Relaxed surfaces of AlFe8 (R-3)

Miller indices refer to the conventional cell with roughly a = 7.0 Å, c = 7.5 Å. A slab's termination, or an adsorbate's site, needn't be the most stable one. Unless it was free, the lattice is the bulk crystal's, which may come from another functional.

A (2-1-13) slab (5 Al and 40 Fe atoms, net moment 105.2 μB), relaxed in r2SCAN:
45
Lattice="4.7654 0 0 -0.4116 11.0102 0 0 0 22.3866" pbc="T T F"
Fe 0.082 0.075 7.105
Al 3.536 6.158 7.051
Fe 1.761 9.804 7.096
Fe 2.666 1.225 7.225
Fe 0.529 2.487 7.159
Fe 3.123 3.635 7.153
Fe 1.018 4.9 7.176
Fe 1.298 7.396 7.167
Fe 3.963 8.683 7.193
Fe 4.428 4.343 9.103
Fe 2.676 7.942 9.122
Fe 1.311 0.651 9.164
Fe 3.975 1.914 9.18
Fe 1.8 3.076 9.154
Fe 2.246 5.512 9.194
Fe 0.084 6.768 9.16
Fe 0.564 9.217 9.151
Al 3.106 10.433 9.177
Fe 4.005 8.625 11.136
Fe 0.085 0.041 11.219
Fe 2.678 1.212 11.186
Fe 0.564 2.476 11.211
Al 3.119 3.707 11.193
Fe 0.908 4.938 11.176
Fe 3.56 6.203 11.2
Fe 1.388 7.373 11.168
Fe 1.822 9.8 11.251
Fe 1.389 0.646 13.227
Fe 3.992 1.903 13.192
Fe 4.437 4.338 13.233
Fe 2.263 5.501 13.207
Fe 0.162 6.764 13.222
Al 2.72 7.992 13.209
Fe 0.497 9.208 13.235
Fe 1.809 3.071 13.283
Fe 3.151 10.482 13.264
Fe 0.174 0.018 15.219
Fe 0.454 2.515 15.211
Fe 3.115 3.78 15.233
Fe 0.943 4.928 15.228
Fe 3.572 6.19 15.162
Fe 1.863 9.742 15.193
Al 2.702 1.257 15.335
Fe 1.39 7.34 15.281
Fe 4.065 8.621 15.291

A (2-1-13) slab with H added as an adsorbate (10 Al, 80 Fe and 1 H atoms, net moment 210.3 μB), relaxed in r2SCAN with the first 54 atoms held:
91
Lattice="9.5309 0 0 -0.4116 11.0102 0 0 0 22.3866" pbc="T T F"
Al 3.536 6.158 5.801
Al 8.302 6.158 5.801
Fe 1.761 9.804 5.846
Fe 6.527 9.804 5.846
Fe 0.082 0.075 5.855
Fe 4.848 0.075 5.855
Fe 0.529 2.487 5.909
Fe 5.295 2.487 5.909
Fe 3.123 3.635 5.903
Fe 7.888 3.635 5.903
Fe 1.018 4.9 5.926
Fe 5.783 4.9 5.926
Fe 1.298 7.396 5.917
Fe 6.064 7.396 5.917
Fe 3.963 8.683 5.943
Fe 8.729 8.683 5.943
Fe 2.666 1.225 5.975
Fe 7.431 1.225 5.975
Fe 1.311 0.651 7.914
Fe 6.076 0.651 7.914
Fe 3.975 1.914 7.93
Fe 8.74 1.914 7.93
Fe 1.8 3.076 7.904
Fe 6.566 3.076 7.904
Fe 4.428 4.343 7.853
Fe 9.194 4.343 7.853
Fe 2.246 5.512 7.944
Fe 7.012 5.512 7.944
Fe 0.084 6.768 7.91
Fe 4.849 6.768 7.91
Fe 2.676 7.942 7.872
Fe 7.441 7.942 7.872
Fe 0.564 9.217 7.901
Fe 5.329 9.217 7.901
Al 3.106 10.433 7.927
Al 7.872 10.433 7.927
Fe 2.678 1.212 9.936
Fe 7.443 1.212 9.936
Al 3.119 3.707 9.943
Al 7.884 3.707 9.943
Fe 0.908 4.938 9.926
Fe 5.674 4.938 9.926
Fe 1.388 7.373 9.918
Fe 6.153 7.373 9.918
Fe 4.005 8.625 9.886
Fe 8.77 8.625 9.886
Fe 0.085 0.041 9.969
Fe 4.85 0.041 9.969
Fe 0.564 2.476 9.961
Fe 5.329 2.476 9.961
Fe 3.56 6.203 9.95
Fe 8.325 6.203 9.95
Fe 1.822 9.8 10.001
Fe 6.587 9.8 10.001
Fe 3.993 1.901 11.943
Fe 8.757 1.903 11.943
Fe 1.387 0.643 11.977
Fe 6.156 0.642 11.977
Fe 1.807 3.068 12.03
Fe 6.576 3.067 12.035
Fe 4.439 4.337 11.983
Fe 9.203 4.342 11.981
Fe 2.263 5.501 11.959
Fe 7.03 5.5 11.955
Fe 0.168 6.768 11.983
Fe 4.926 6.763 11.976
Al 2.721 7.991 11.954
Al 7.483 7.992 11.954
Fe 0.499 9.214 11.985
Fe 5.254 9.206 11.991
Fe 3.147 10.486 12.014
Fe 7.917 10.483 12.015
Fe 3.58 6.168 13.917
Fe 8.344 6.192 13.91
Fe 6.62 9.74 13.938
Fe 0.173 0.018 13.971
Fe 4.942 0.019 13.974
Fe 0.456 2.516 13.962
Fe 5.217 2.516 13.965
Fe 3.109 3.77 13.972
Fe 7.887 3.781 13.979
Fe 0.946 4.933 13.978
Fe 5.718 4.928 13.972
Fe 6.158 7.343 14.027
Fe 8.819 8.623 14.031
Fe 1.868 9.726 13.958
Al 2.698 1.243 14.082
Al 7.464 1.256 14.089
Fe 1.399 7.358 14.058
Fe 4.051 8.624 14.065
H 2.519 8.402 15.012

A (2-1-13) slab with H added as an adsorbate (10 Al, 80 Fe and 1 H atoms, net moment 210.3 μB), relaxed in r2SCAN with the first 54 atoms held:
91
Lattice="9.5309 0 0 -0.4116 11.0102 0 0 0 22.3866" pbc="T T F"
Al 3.536 6.158 5.801
Al 8.302 6.158 5.801
Fe 1.761 9.804 5.846
Fe 6.527 9.804 5.846
Fe 0.082 0.075 5.855
Fe 4.848 0.075 5.855
Fe 0.529 2.487 5.909
Fe 5.295 2.487 5.909
Fe 3.123 3.635 5.903
Fe 7.888 3.635 5.903
Fe 1.018 4.9 5.926
Fe 5.783 4.9 5.926
Fe 1.298 7.396 5.917
Fe 6.064 7.396 5.917
Fe 3.963 8.683 5.943
Fe 8.729 8.683 5.943
Fe 2.666 1.225 5.975
Fe 7.431 1.225 5.975
Fe 1.311 0.651 7.914
Fe 6.076 0.651 7.914
Fe 3.975 1.914 7.93
Fe 8.74 1.914 7.93
Fe 1.8 3.076 7.904
Fe 6.566 3.076 7.904
Fe 4.428 4.343 7.853
Fe 9.194 4.343 7.853
Fe 2.246 5.512 7.944
Fe 7.012 5.512 7.944
Fe 0.084 6.768 7.91
Fe 4.849 6.768 7.91
Fe 2.676 7.942 7.872
Fe 7.441 7.942 7.872
Fe 0.564 9.217 7.901
Fe 5.329 9.217 7.901
Al 3.106 10.433 7.927
Al 7.872 10.433 7.927
Fe 2.678 1.212 9.936
Fe 7.443 1.212 9.936
Al 3.119 3.707 9.943
Al 7.884 3.707 9.943
Fe 0.908 4.938 9.926
Fe 5.674 4.938 9.926
Fe 1.388 7.373 9.918
Fe 6.153 7.373 9.918
Fe 4.005 8.625 9.886
Fe 8.77 8.625 9.886
Fe 0.085 0.041 9.969
Fe 4.85 0.041 9.969
Fe 0.564 2.476 9.961
Fe 5.329 2.476 9.961
Fe 3.56 6.203 9.95
Fe 8.325 6.203 9.95
Fe 1.822 9.8 10.001
Fe 6.587 9.8 10.001
Fe 3.994 1.905 11.944
Fe 8.759 1.907 11.944
Fe 6.15 0.647 11.975
Fe 1.386 0.653 11.976
Fe 1.818 3.082 12.039
Fe 6.573 3.067 12.035
Fe 4.435 4.342 11.976
Fe 9.201 4.34 11.98
Fe 2.261 5.502 11.962
Fe 7.022 5.497 11.961
Fe 0.158 6.765 11.972
Fe 4.923 6.763 11.975
Al 2.717 7.994 11.959
Al 7.48 7.99 11.96
Fe 0.494 9.21 11.984
Fe 5.26 9.208 11.984
Fe 3.148 10.486 12.016
Fe 7.915 10.484 12.013
Fe 3.562 6.201 13.912
Fe 8.326 6.194 13.911
Fe 1.855 9.741 13.94
Fe 6.626 9.743 13.941
Fe 0.168 0.027 13.966
Fe 4.947 0.022 13.965
Fe 0.471 2.53 13.963
Fe 5.207 2.531 13.982
Fe 3.1 3.766 14.024
Fe 7.889 3.785 13.988
Fe 0.937 4.934 13.985
Fe 5.724 4.92 13.997
Fe 1.382 7.345 14.027
Fe 6.148 7.335 14.032
Fe 4.062 8.623 14.036
Fe 8.827 8.623 14.037
Al 2.705 1.251 14.079
Al 7.45 1.266 14.078
H 4.618 3.875 14.995

A (2-1-13) slab with H added as an adsorbate (10 Al, 80 Fe and 1 H atoms, net moment 210.2 μB), relaxed in r2SCAN with the first 54 atoms held:
91
Lattice="9.5309 0 0 -0.4116 11.0102 0 0 0 22.3866" pbc="T T F"
Al 3.536 6.158 5.801
Al 8.302 6.158 5.801
Fe 1.761 9.804 5.846
Fe 6.527 9.804 5.846
Fe 0.082 0.075 5.855
Fe 4.848 0.075 5.855
Fe 0.529 2.487 5.909
Fe 5.295 2.487 5.909
Fe 3.123 3.635 5.903
Fe 7.888 3.635 5.903
Fe 1.018 4.9 5.926
Fe 5.783 4.9 5.926
Fe 1.298 7.396 5.917
Fe 6.064 7.396 5.917
Fe 3.963 8.683 5.943
Fe 8.729 8.683 5.943
Fe 2.666 1.225 5.975
Fe 7.431 1.225 5.975
Fe 1.311 0.651 7.914
Fe 6.076 0.651 7.914
Fe 3.975 1.914 7.93
Fe 8.74 1.914 7.93
Fe 1.8 3.076 7.904
Fe 6.566 3.076 7.904
Fe 4.428 4.343 7.853
Fe 9.194 4.343 7.853
Fe 2.246 5.512 7.944
Fe 7.012 5.512 7.944
Fe 0.084 6.768 7.91
Fe 4.849 6.768 7.91
Fe 2.676 7.942 7.872
Fe 7.441 7.942 7.872
Fe 0.564 9.217 7.901
Fe 5.329 9.217 7.901
Al 3.106 10.433 7.927
Al 7.872 10.433 7.927
Fe 2.678 1.212 9.936
Fe 7.443 1.212 9.936
Al 3.119 3.707 9.943
Al 7.884 3.707 9.943
Fe 0.908 4.938 9.926
Fe 5.674 4.938 9.926
Fe 1.388 7.373 9.918
Fe 6.153 7.373 9.918
Fe 4.005 8.625 9.886
Fe 8.77 8.625 9.886
Fe 0.085 0.041 9.969
Fe 4.85 0.041 9.969
Fe 0.564 2.476 9.961
Fe 5.329 2.476 9.961
Fe 3.56 6.203 9.95
Fe 8.325 6.203 9.95
Fe 1.822 9.8 10.001
Fe 6.587 9.8 10.001
Fe 3.99 1.906 11.945
Fe 8.756 1.905 11.944
Fe 2.264 5.502 11.943
Fe 1.386 0.647 11.98
Fe 6.153 0.644 11.978
Fe 1.81 3.069 12.033
Fe 6.574 3.068 12.034
Fe 4.435 4.333 11.982
Fe 9.211 4.344 11.985
Fe 7.027 5.498 11.956
Fe 0.163 6.764 11.975
Fe 4.916 6.76 11.977
Al 2.718 7.994 11.96
Al 7.483 7.99 11.957
Fe 0.494 9.208 11.986
Fe 5.258 9.204 11.984
Fe 3.15 10.485 12.013
Fe 7.914 10.483 12.014
Fe 3.579 6.184 13.922
Fe 8.33 6.187 13.91
Fe 1.861 9.743 13.936
Fe 6.622 9.739 13.938
Fe 0.17 0.013 13.971
Fe 4.935 0.016 13.972
Fe 0.449 2.512 13.97
Fe 5.216 2.519 13.965
Fe 3.106 3.797 13.986
Fe 7.886 3.777 13.983
Fe 0.925 4.916 14.001
Fe 5.72 4.927 13.975
Fe 1.386 7.346 14.034
Fe 6.151 7.339 14.029
Fe 4.06 8.614 14.041
Fe 8.821 8.614 14.04
Al 2.702 1.269 14.087
Al 7.463 1.255 14.088
H 2.445 5.231 14.921

A (2-1-13) slab with N added as an adsorbate (10 Al, 80 Fe and 1 N atoms, net moment 209.5 μB), relaxed in r2SCAN with the first 54 atoms held:
91
Lattice="9.5309 0 0 -0.4116 11.0102 0 0 0 22.3866" pbc="T T F"
Al 3.536 6.158 5.801
Al 8.302 6.158 5.801
Fe 1.761 9.804 5.846
Fe 6.527 9.804 5.846
Fe 0.082 0.075 5.855
Fe 4.848 0.075 5.855
Fe 0.529 2.487 5.909
Fe 5.295 2.487 5.909
Fe 3.123 3.635 5.903
Fe 7.888 3.635 5.903
Fe 1.018 4.9 5.926
Fe 5.783 4.9 5.926
Fe 1.298 7.396 5.917
Fe 6.064 7.396 5.917
Fe 3.963 8.683 5.943
Fe 8.729 8.683 5.943
Fe 2.666 1.225 5.975
Fe 7.431 1.225 5.975
Fe 1.311 0.651 7.914
Fe 6.076 0.651 7.914
Fe 3.975 1.914 7.93
Fe 8.74 1.914 7.93
Fe 1.8 3.076 7.904
Fe 6.566 3.076 7.904
Fe 4.428 4.343 7.853
Fe 9.194 4.343 7.853
Fe 2.246 5.512 7.944
Fe 7.012 5.512 7.944
Fe 0.084 6.768 7.91
Fe 4.849 6.768 7.91
Fe 2.676 7.942 7.872
Fe 7.441 7.942 7.872
Fe 0.564 9.217 7.901
Fe 5.329 9.217 7.901
Al 3.106 10.433 7.927
Al 7.872 10.433 7.927
Fe 2.678 1.212 9.936
Fe 7.443 1.212 9.936
Al 3.119 3.707 9.943
Al 7.884 3.707 9.943
Fe 0.908 4.938 9.926
Fe 5.674 4.938 9.926
Fe 1.388 7.373 9.918
Fe 6.153 7.373 9.918
Fe 4.005 8.625 9.886
Fe 8.77 8.625 9.886
Fe 0.085 0.041 9.969
Fe 4.85 0.041 9.969
Fe 0.564 2.476 9.961
Fe 5.329 2.476 9.961
Fe 3.56 6.203 9.95
Fe 8.325 6.203 9.95
Fe 1.822 9.8 10.001
Fe 6.587 9.8 10.001
Fe 3.989 1.916 11.946
Fe 8.743 1.889 11.942
Fe 7.023 5.497 11.939
Fe 4.945 6.784 11.939
Fe 1.382 0.637 11.983
Fe 6.151 0.653 11.965
Fe 6.57 3.076 12.029
Fe 4.429 4.348 12.002
Fe 9.193 4.323 11.964
Fe 2.254 5.506 11.986
Fe 0.149 6.749 11.982
Al 2.731 8.005 11.975
Al 7.484 7.991 11.95
Fe 0.496 9.193 11.99
Fe 5.264 9.223 11.983
Fe 3.15 10.493 12.022
Fe 7.912 10.476 11.998
Fe 1.798 3.062 12.052
Fe 8.25 6.192 13.903
Fe 3.766 6.297 13.922
Fe 1.841 9.727 13.946
Fe 6.644 9.748 13.935
Fe 4.955 0.055 13.961
Fe 0.427 2.416 13.963
Fe 5.19 2.55 13.977
Fe 7.858 3.742 13.998
Fe 3.067 3.842 14.009
Fe 0.643 4.788 14.037
Fe 5.752 4.952 13.978
Fe 1.408 7.258 14.031
Fe 6.144 7.376 14.004
Fe 8.839 8.573 14.043
Fe -0.277 10.974 13.966
Al 7.434 1.244 14.092
Al 2.718 1.271 14.087
Fe 4.071 8.683 14.053
N 2.229 5.538 14.48

A (2-1-13) slab with N added as an adsorbate (10 Al, 80 Fe and 1 N atoms, net moment 209.1 μB), relaxed in r2SCAN with the first 54 atoms held:
91
Lattice="9.5309 0 0 -0.4116 11.0102 0 0 0 22.3866" pbc="T T F"
Al 3.536 6.158 5.801
Al 8.302 6.158 5.801
Fe 1.761 9.804 5.846
Fe 6.527 9.804 5.846
Fe 0.082 0.075 5.855
Fe 4.848 0.075 5.855
Fe 0.529 2.487 5.909
Fe 5.295 2.487 5.909
Fe 3.123 3.635 5.903
Fe 7.888 3.635 5.903
Fe 1.018 4.9 5.926
Fe 5.783 4.9 5.926
Fe 1.298 7.396 5.917
Fe 6.064 7.396 5.917
Fe 3.963 8.683 5.943
Fe 8.729 8.683 5.943
Fe 2.666 1.225 5.975
Fe 7.431 1.225 5.975
Fe 1.311 0.651 7.914
Fe 6.076 0.651 7.914
Fe 3.975 1.914 7.93
Fe 8.74 1.914 7.93
Fe 1.8 3.076 7.904
Fe 6.566 3.076 7.904
Fe 4.428 4.343 7.853
Fe 9.194 4.343 7.853
Fe 2.246 5.512 7.944
Fe 7.012 5.512 7.944
Fe 0.084 6.768 7.91
Fe 4.849 6.768 7.91
Fe 2.676 7.942 7.872
Fe 7.441 7.942 7.872
Fe 0.564 9.217 7.901
Fe 5.329 9.217 7.901
Al 3.106 10.433 7.927
Al 7.872 10.433 7.927
Fe 2.678 1.212 9.936
Fe 7.443 1.212 9.936
Al 3.119 3.707 9.943
Al 7.884 3.707 9.943
Fe 0.908 4.938 9.926
Fe 5.674 4.938 9.926
Fe 1.388 7.373 9.918
Fe 6.153 7.373 9.918
Fe 4.005 8.625 9.886
Fe 8.77 8.625 9.886
Fe 0.085 0.041 9.969
Fe 4.85 0.041 9.969
Fe 0.564 2.476 9.961
Fe 5.329 2.476 9.961
Fe 3.56 6.203 9.95
Fe 8.325 6.203 9.95
Fe 1.822 9.8 10.001
Fe 6.587 9.8 10.001
Fe 3.995 1.906 11.946
Fe 8.757 1.897 11.94
Fe 7.021 5.498 11.947
Fe 0.131 6.739 11.935
Al 7.482 7.99 11.938
Fe 1.39 0.633 11.979
Fe 6.169 0.66 11.983
Fe 1.808 3.065 12.039
Fe 6.573 3.078 12.023
Fe 9.198 4.326 11.98
Fe 4.431 4.352 11.99
Fe 2.257 5.506 11.981
Fe 4.924 6.779 11.997
Al 2.72 7.995 11.956
Fe 0.5 9.195 12.013
Fe 5.286 9.235 11.953
Fe 3.154 10.483 12.048
Fe 7.925 10.48 12.005
Fe 8.329 6.164 13.908
Fe 6.635 9.772 13.943
Fe 4.962 0.087 13.985
Fe 0.438 2.474 13.963
Fe 5.246 2.55 13.957
Fe 3.135 3.798 13.984
Fe 7.861 3.77 13.979
Fe 0.91 4.861 13.98
Fe 5.692 4.958 13.985
Fe 3.536 6.267 13.966
Fe 1.186 7.236 14.003
Fe 6.224 7.346 14.028
Fe 8.757 8.602 14.044
Fe 4.269 8.722 14.03
Fe 1.901 9.66 13.995
Fe -0.215 10.994 13.979
Al 2.688 1.235 14.081
Al 7.49 1.261 14.106
N 2.725 7.964 14.6

A (2-1-13) slab (10 Al and 80 Fe atoms, net moment 210.4 μB), relaxed in r2SCAN with the first 54 atoms held:
90
Lattice="9.5309 0 0 -0.4116 11.0102 0 0 0 22.3866" pbc="T T F"
Al 3.536 6.158 5.801
Al 8.302 6.158 5.801
Fe 1.761 9.804 5.846
Fe 6.527 9.804 5.846
Fe 0.082 0.075 5.855
Fe 4.848 0.075 5.855
Fe 0.529 2.487 5.909
Fe 5.295 2.487 5.909
Fe 3.123 3.635 5.903
Fe 7.888 3.635 5.903
Fe 1.018 4.9 5.926
Fe 5.783 4.9 5.926
Fe 1.298 7.396 5.917
Fe 6.064 7.396 5.917
Fe 3.963 8.683 5.943
Fe 8.729 8.683 5.943
Fe 2.666 1.225 5.975
Fe 7.431 1.225 5.975
Fe 1.311 0.651 7.914
Fe 6.076 0.651 7.914
Fe 3.975 1.914 7.93
Fe 8.74 1.914 7.93
Fe 1.8 3.076 7.904
Fe 6.566 3.076 7.904
Fe 4.428 4.343 7.853
Fe 9.194 4.343 7.853
Fe 2.246 5.512 7.944
Fe 7.012 5.512 7.944
Fe 0.084 6.768 7.91
Fe 4.849 6.768 7.91
Fe 2.676 7.942 7.872
Fe 7.441 7.942 7.872
Fe 0.564 9.217 7.901
Fe 5.329 9.217 7.901
Al 3.106 10.433 7.927
Al 7.872 10.433 7.927
Fe 2.678 1.212 9.936
Fe 7.443 1.212 9.936
Al 3.119 3.707 9.943
Al 7.884 3.707 9.943
Fe 0.908 4.938 9.926
Fe 5.674 4.938 9.926
Fe 1.388 7.373 9.918
Fe 6.153 7.373 9.918
Fe 4.005 8.625 9.886
Fe 8.77 8.625 9.886
Fe 0.085 0.041 9.969
Fe 4.85 0.041 9.969
Fe 0.564 2.476 9.961
Fe 5.329 2.476 9.961
Fe 3.56 6.203 9.95
Fe 8.325 6.203 9.95
Fe 1.822 9.8 10.001
Fe 6.587 9.8 10.001
Fe 3.99 1.901 11.944
Fe 8.756 1.901 11.943
Fe 1.389 0.644 11.978
Fe 6.154 0.645 11.978
Fe 1.808 3.068 12.033
Fe 6.573 3.069 12.033
Fe 4.436 4.339 11.982
Fe 9.2 4.338 11.983
Fe 2.262 5.501 11.956
Fe 7.028 5.501 11.957
Fe 0.161 6.765 11.972
Fe 4.926 6.763 11.971
Al 2.719 7.992 11.959
Al 7.484 7.992 11.959
Fe 0.495 9.208 11.985
Fe 5.26 9.207 11.986
Fe 3.15 10.481 12.013
Fe 7.915 10.482 12.014
Fe 3.573 6.193 13.909
Fe 8.339 6.193 13.911
Fe 1.861 9.74 13.94
Fe 6.626 9.741 13.941
Fe 0.172 0.017 13.969
Fe 4.935 0.018 13.969
Fe 0.45 2.513 13.959
Fe 5.216 2.512 13.962
Fe 3.112 3.78 13.979
Fe 7.878 3.781 13.981
Fe 0.936 4.925 13.97
Fe 5.701 4.925 13.973
Fe 1.388 7.336 14.028
Fe 6.155 7.337 14.029
Fe 4.063 8.618 14.041
Fe 8.829 8.62 14.04
Al 2.697 1.257 14.092
Al 7.466 1.257 14.089
